Relaxed structures from a DFT study of a vacancy of Zr in free-standing monolayer ZrNCl (β)

They can include metastable forms and reference structures, such as a clean host or a free molecule. Learned potentials proposed many of the starting structures, and made any amorphous part.

A slab (Cl54N54Zr53), relaxed in rev-vdW-DF2:
161
Lattice="16.242 9.3773 0 -16.242 9.3773 0 0 0 22" pbc="T T F"
Cl -3.681 2.181 7.779
Cl 0.018 2.101 7.871
Cl 3.579 2.095 7.946
Cl -8.995 5.195 7.922
Cl -5.398 5.218 7.932
Cl -1.816 5.183 7.946
Cl 1.783 5.244 7.912
Cl 5.398 5.216 7.919
Cl 9 5.201 7.908
Cl -10.833 8.322 7.917
Cl -7.218 8.328 7.923
Cl -3.61 8.34 7.927
Cl 3.615 8.349 7.924
Cl 7.225 8.339 7.919
Cl -0.006 8.36 7.925
Cl 10.849 8.353 7.905
Cl -9.042 11.453 7.92
Cl -5.428 11.451 7.919
Cl -1.809 11.46 7.933
Cl 1.814 11.461 7.936
Cl 5.434 11.455 7.927
Cl 9.044 11.463 7.926
Cl -3.622 14.577 7.904
Cl 3.623 14.578 7.924
Cl -1.712 17.709 7.948
Cl 0 14.565 7.97
Cl 1.602 17.789 8.105
Zr -1.938 1.206 9.385
Zr -7.212 4.167 9.735
Zr 0.003 4.221 9.723
Zr 3.605 4.19 9.732
Zr 7.197 4.158 9.727
Zr -9.02 7.286 9.732
Zr -5.427 7.311 9.735
Zr -1.805 7.336 9.738
Zr 1.814 7.327 9.728
Zr 5.413 7.297 9.732
Zr 9.01 7.28 9.715
Zr -10.84 10.408 9.738
Zr -7.24 10.416 9.732
Zr -3.623 10.426 9.738
Zr 0.005 10.438 9.748
Zr 3.625 10.425 9.741
Zr 7.229 10.416 9.736
Zr 10.823 10.414 9.733
Zr -5.437 13.531 9.717
Zr -1.819 13.52 9.75
Zr 5.432 13.539 9.736
Zr -3.621 16.649 9.693
Zr 3.624 16.657 9.749
Zr 1.831 1.087 9.797
Zr -3.627 4.217 9.754
Zr 1.826 13.524 9.759
Zr 0.002 16.533 9.887
N 12.694 9.426 10.123
N -5.433 15.616 10.148
N -5.381 3.124 10.182
N -1.822 3.059 10.248
N 5.392 3.123 10.179
N 1.768 3.189 10.156
N -7.208 6.24 10.188
N 7.209 6.245 10.175
N -3.613 6.278 10.189
N 0.002 6.297 10.172
N 3.604 6.266 10.183
N -12.634 9.368 10.151
N -9.036 9.367 10.184
N -5.428 9.384 10.188
N -1.809 9.401 10.194
N 1.813 9.399 10.193
N 5.431 9.376 10.19
N 9.042 9.373 10.173
N -7.244 12.495 10.175
N -3.634 12.499 10.184
N 0.002 12.505 10.206
N 3.637 12.495 10.195
N 7.245 12.496 10.186
N -1.872 15.591 10.18
N 1.855 15.586 10.19
N 5.443 15.61 10.179
N 15.874 9.438 10.546
N 14.893 9.569 11.289
N 1.873 1.106 11.802
N 12.571 7.285 11.837
N -7.183 4.148 11.902
N -3.596 4.215 11.91
N 3.589 4.171 11.896
N 7.194 4.161 11.896
N -0.026 4.257 11.873
N -12.59 7.276 11.879
N -9.004 7.285 11.901
N -5.422 7.306 11.909
N -1.809 7.321 11.908
N 1.814 7.319 11.902
N 5.411 7.289 11.903
N 9.01 7.285 11.882
N -10.848 10.409 11.905
N -7.239 10.418 11.903
N -3.624 10.421 11.909
N 0.003 10.423 11.92
N 3.631 10.413 11.914
N 7.247 10.409 11.904
N 10.891 10.379 11.878
N -5.445 13.537 11.886
N -1.824 13.518 11.92
N 1.829 13.511 11.932
N 5.446 13.531 11.905
N 0.006 16.416 11.898
Zr 1.775 3.09 12.34
Zr 12.733 9.266 12.286
Zr 9.055 9.361 12.344
Zr 10.854 12.479 12.342
Zr -5.443 15.61 12.335
Zr 5.381 3.108 12.35
Zr -1.755 3.283 12.375
Zr -10.817 6.248 12.36
Zr -7.216 6.245 12.362
Zr 3.604 6.246 12.36
Zr 7.205 6.24 12.351
Zr -3.62 6.3 12.367
Zr 0.015 6.321 12.358
Zr -12.699 9.362 12.364
Zr -9.049 9.371 12.362
Zr -5.434 9.392 12.364
Zr -1.809 9.408 12.37
Zr 1.819 9.4 12.37
Zr 5.431 9.372 12.364
Zr -7.246 12.498 12.351
Zr -3.627 12.508 12.364
Zr 0.004 12.518 12.38
Zr 3.631 12.501 12.376
Zr 7.239 12.493 12.359
Zr -1.791 15.625 12.395
Zr 1.817 15.626 12.417
Cl -0.158 1.983 13.86
Cl -3.44 1.993 14.005
Cl 10.846 8.336 14.113
Cl 14.291 8.283 14.114
Cl 1.946 17.625 14.14
Cl 3.563 2.091 14.158
Cl -8.982 5.19 14.163
Cl -5.383 5.186 14.165
Cl -1.803 5.242 14.173
Cl 1.769 5.214 14.155
Cl 5.398 5.205 14.159
Cl 9.003 5.21 14.153
Cl -10.789 8.321 14.159
Cl -7.214 8.331 14.166
Cl -3.618 8.344 14.176
Cl 0 8.346 14.177
Cl 3.619 8.328 14.169
Cl 7.238 8.325 14.157
Cl -1.824 11.449 14.179
Cl 1.824 11.438 14.184
Cl 5.455 11.442 14.171
Cl 9.094 11.438 14.151
Cl -9.042 11.462 14.161
Cl -5.439 11.465 14.164
Cl -0.012 14.517 14.221
Cl 3.672 14.546 14.179
Cl -3.67 14.577 14.154

A slab (Cl54N54Zr53, charge -1, net moment 1 μB), relaxed in rev-vdW-DF2:
161
Lattice="16.242 9.3773 0 -16.242 9.3773 0 0 0 22" pbc="T T F"
Cl -3.698 2.176 7.758
Cl 0.033 2.095 7.87
Cl -9.015 5.208 7.928
Cl -5.412 5.231 7.917
Cl -1.808 5.208 7.917
Cl 1.796 5.229 7.922
Cl 5.39 5.201 7.935
Cl 8.988 5.187 7.912
Cl -7.233 8.334 7.932
Cl -3.614 8.345 7.923
Cl 3.609 8.348 7.93
Cl 7.205 8.333 7.918
Cl 10.799 8.324 7.871
Cl -0.001 8.363 7.923
Cl -9.056 11.448 7.942
Cl -5.435 11.448 7.924
Cl -1.807 11.467 7.934
Cl 1.809 11.475 7.943
Cl 5.417 11.465 7.932
Cl 9.016 11.468 7.911
Cl -3.626 14.563 7.899
Cl 3.606 14.601 7.948
Cl -1.755 17.677 7.875
Cl 3.567 2.077 7.996
Cl -10.859 8.333 7.951
Cl 0.002 14.59 7.983
Cl 1.606 17.815 8.135
Zr -1.92 1.126 9.385
Zr -7.213 4.168 9.734
Zr -3.61 4.193 9.724
Zr -0.002 4.197 9.716
Zr 7.189 4.153 9.748
Zr -5.423 7.301 9.741
Zr -1.804 7.325 9.734
Zr 1.809 7.319 9.74
Zr 5.406 7.295 9.744
Zr 9.006 7.279 9.714
Zr -3.622 10.427 9.743
Zr 7.224 10.418 9.74
Zr 10.822 10.412 9.703
Zr -5.438 13.531 9.728
Zr -3.628 16.651 9.672
Zr 3.593 4.171 9.765
Zr -9.031 7.289 9.756
Zr -10.869 10.404 9.782
Zr -7.247 10.411 9.75
Zr 0.004 10.444 9.755
Zr 3.616 10.436 9.754
Zr -1.814 13.54 9.758
Zr 5.421 13.548 9.755
Zr 1.809 13.563 9.78
Zr 3.6 16.672 9.798
Zr 1.762 1.069 9.923
Zr -0.033 16.631 9.924
N 10.805 6.238 10.147
N 12.649 9.396 10.059
N -5.385 3.129 10.158
N -1.815 3.058 10.175
N 5.389 3.12 10.213
N 1.761 3.179 10.202
N -7.212 6.242 10.191
N 7.203 6.243 10.182
N -3.608 6.261 10.179
N -0.001 6.287 10.171
N 3.6 6.262 10.195
N -12.658 9.365 10.223
N -9.045 9.368 10.207
N -5.428 9.377 10.192
N -1.808 9.398 10.191
N 1.809 9.4 10.197
N 5.423 9.382 10.194
N 9.036 9.371 10.164
N -7.245 12.492 10.188
N -3.632 12.501 10.186
N 0 12.513 10.214
N 3.62 12.51 10.207
N 7.236 12.5 10.187
N -1.867 15.607 10.184
N 1.82 15.626 10.222
N 5.434 15.616 10.205
N 15.891 9.533 10.523
N 14.905 9.783 11.381
N 12.586 7.305 11.826
N 1.923 1.146 11.927
N -7.178 4.143 11.899
N -3.562 4.172 11.885
N -0.044 4.237 11.869
N 3.599 4.185 11.931
N 7.2 4.165 11.917
N -9 7.281 11.923
N -5.409 7.29 11.911
N -1.812 7.316 11.903
N 1.803 7.317 11.91
N 5.411 7.297 11.912
N 9.013 7.288 11.881
N -10.837 10.412 11.949
N -7.23 10.414 11.919
N -3.623 10.42 11.913
N -0.001 10.427 11.925
N 3.625 10.42 11.923
N 7.252 10.41 11.906
N 10.911 10.382 11.854
N -5.441 13.545 11.894
N -1.825 13.523 11.927
N 1.818 13.53 11.949
N 5.442 13.527 11.921
N -0.017 16.461 11.935
N 3.648 16.647 11.93
Zr 12.82 9.299 12.226
Zr -1.731 3.166 12.308
Zr 10.814 6.255 12.331
Zr 9.08 9.367 12.334
Zr 10.876 12.464 12.316
Zr 1.781 3.113 12.406
Zr 5.386 3.115 12.383
Zr -7.207 6.235 12.362
Zr 7.211 6.248 12.357
Zr -3.602 6.259 12.354
Zr -0.002 6.295 12.354
Zr 3.602 6.256 12.371
Zr -12.685 9.371 12.434
Zr -9.04 9.369 12.382
Zr -5.425 9.379 12.365
Zr -1.81 9.4 12.366
Zr 1.811 9.397 12.372
Zr 5.434 9.379 12.365
Zr -7.238 12.502 12.362
Zr -3.626 12.511 12.364
Zr -0.001 12.524 12.386
Zr 3.621 12.51 12.384
Zr 7.246 12.492 12.358
Zr -1.8 15.636 12.409
Zr 1.791 15.649 12.442
Zr 5.421 15.622 12.382
Cl -0.102 2.128 14.02
Cl 12.82 11.344 13.999
Cl -1.814 5.214 14.148
Cl 10.841 8.338 14.108
Cl 14.274 8.254 14.141
Cl 9.109 11.435 14.146
Cl 3.622 2.128 14.234
Cl -8.97 5.178 14.178
Cl -5.366 5.164 14.157
Cl 1.768 5.25 14.179
Cl 5.413 5.228 14.183
Cl 9.014 5.22 14.162
Cl -10.764 8.313 14.202
Cl -7.194 8.32 14.182
Cl -3.612 8.331 14.174
Cl -0.011 8.343 14.179
Cl 3.616 8.338 14.18
Cl 7.244 8.334 14.161
Cl -1.827 11.446 14.187
Cl 1.815 11.437 14.196
Cl 5.458 11.439 14.181
Cl -9.015 11.468 14.189
Cl -5.428 11.462 14.174
Cl -0.022 14.515 14.242
Cl 3.67 14.531 14.206
Cl -3.675 14.576 14.162
Cl 1.958 17.615 14.208

A slab (Cl54N54Zr53, charge -2), relaxed in rev-vdW-DF2:
161
Lattice="16.242 9.3773 0 -16.242 9.3773 0 0 0 22" pbc="T T F"
Cl -3.732 2.154 7.724
Cl 0.055 2.081 7.842
Cl -1.775 17.666 7.842
Cl -9.034 5.216 7.93
Cl -5.431 5.24 7.896
Cl 1.819 5.235 7.904
Cl 5.396 5.198 7.937
Cl -1.804 5.268 7.856
Cl -7.241 8.338 7.935
Cl 7.194 8.332 7.914
Cl 10.778 8.305 7.856
Cl -3.618 8.359 7.914
Cl 0.007 8.382 7.914
Cl 3.608 8.359 7.928
Cl -5.435 11.451 7.928
Cl -1.804 11.483 7.937
Cl 5.4 11.479 7.935
Cl 8.988 11.461 7.896
Cl -7.256 14.558 7.914
Cl -3.624 14.562 7.904
Cl 3.587 2.074 8.003
Cl -10.874 8.338 7.97
Cl -9.054 11.445 7.952
Cl 1.803 11.496 7.952
Cl -0.003 14.612 8.003
Cl 3.584 14.626 7.97
Cl -14.648 8.457 8.171
Zr -1.903 1.099 9.388
Zr -7.212 4.164 9.732
Zr -3.598 4.18 9.685
Zr 0.005 4.196 9.673
Zr -5.416 7.291 9.744
Zr -1.802 7.318 9.719
Zr 1.805 7.32 9.742
Zr 5.401 7.298 9.749
Zr 9.003 7.279 9.719
Zr -3.62 10.428 9.749
Zr 7.22 10.422 9.744
Zr 10.823 10.403 9.685
Zr -5.436 13.531 9.742
Zr -3.631 16.653 9.673
Zr 3.593 4.162 9.775
Zr -12.663 7.311 9.836
Zr -9.036 7.29 9.772
Zr -10.887 10.401 9.806
Zr -7.248 10.406 9.764
Zr 0.002 10.455 9.761
Zr 3.607 10.452 9.764
Zr -9.053 13.525 9.761
Zr -1.809 13.562 9.775
Zr 1.791 13.606 9.806
Zr 5.411 13.558 9.772
Zr 1.712 1.08 9.99
N -1.8 3.114 10.037
N 12.645 9.379 10.037
Zr -0.08 16.732 9.99
N -5.394 3.114 10.128
N 5.394 3.116 10.228
N 1.774 3.181 10.208
N -10.817 6.246 10.224
N -7.214 6.242 10.188
N -3.6 6.249 10.16
N 7.199 6.242 10.186
N 10.8 6.237 10.154
N -0.001 6.283 10.154
N 3.599 6.266 10.193
N -9.048 9.369 10.22
N -5.425 9.37 10.195
N -1.806 9.399 10.186
N 1.806 9.405 10.199
N 5.415 9.391 10.195
N 9.03 9.371 10.16
N -7.242 12.488 10.199
N -3.627 12.505 10.193
N -0.002 12.526 10.228
N 3.604 12.529 10.22
N 7.229 12.504 10.188
N -1.868 15.628 10.208
N -12.675 9.37 10.264
N 1.79 15.669 10.264
N -0.383 0.221 10.531
N -1.392 0.804 11.488
N -3.526 4.109 11.842
N -0.041 4.196 11.837
N 12.587 7.315 11.837
N 10.921 10.376 11.842
N -7.169 4.139 11.892
N 3.613 4.197 11.944
N 7.207 4.167 11.929
N -8.995 7.279 11.937
N -5.391 7.267 11.909
N -1.81 7.306 11.884
N 1.791 7.313 11.907
N 5.411 7.305 11.915
N 9.01 7.292 11.884
N -7.221 10.407 11.93
N -3.621 10.416 11.915
N -0.005 10.43 11.929
N 3.618 10.428 11.93
N 7.253 10.412 11.909
N -5.437 13.547 11.907
N -1.828 13.527 11.944
N 5.441 13.528 11.937
N 1.939 1.17 11.994
N -12.596 7.272 11.971
N -10.829 10.414 11.973
N 1.808 13.549 11.973
N -0.044 16.49 11.994
Zr -1.657 2.966 12.199
Zr 12.844 9.329 12.199
Zr -5.333 3.079 12.289
Zr -3.572 6.198 12.333
Zr -0.019 6.253 12.338
Zr 10.817 6.268 12.338
Zr 9.088 9.372 12.333
Zr 1.79 3.131 12.441
Zr 5.391 3.119 12.398
Zr -10.822 6.248 12.399
Zr -7.193 6.225 12.357
Zr 3.598 6.264 12.37
Zr 7.211 6.253 12.36
Zr -9.034 9.366 12.393
Zr -5.413 9.358 12.365
Zr -1.81 9.383 12.36
Zr 1.802 9.39 12.371
Zr 5.431 9.387 12.365
Zr -7.232 12.499 12.371
Zr -3.626 12.507 12.37
Zr -0.006 12.526 12.398
Zr 3.614 12.518 12.393
Zr 7.254 12.494 12.357
Zr -1.817 15.639 12.441
Zr -12.683 9.385 12.472
Zr 1.773 15.669 12.472
Cl -3.401 1.964 13.987
Cl -0.025 2.27 14.15
Cl -5.343 5.141 14.143
Cl -1.808 5.235 14.131
Cl 10.804 8.326 14.131
Cl 14.264 8.264 14.15
Cl 9.119 11.434 14.143
Cl -8.955 5.17 14.19
Cl 5.422 5.244 14.198
Cl 9.014 5.222 14.173
Cl 1.78 5.281 14.184
Cl -10.744 8.312 14.233
Cl -7.176 8.308 14.192
Cl -3.604 8.317 14.167
Cl -0.016 8.338 14.173
Cl 3.612 8.345 14.186
Cl 7.238 8.34 14.167
Cl -1.831 11.437 14.198
Cl 1.81 11.434 14.208
Cl 5.459 11.439 14.192
Cl -8.997 11.47 14.208
Cl -5.421 11.454 14.186
Cl 3.671 14.526 14.233
Cl -3.684 14.573 14.184
Cl 3.663 2.152 14.276
Cl -14.272 8.24 14.261
Cl -0.032 14.506 14.276
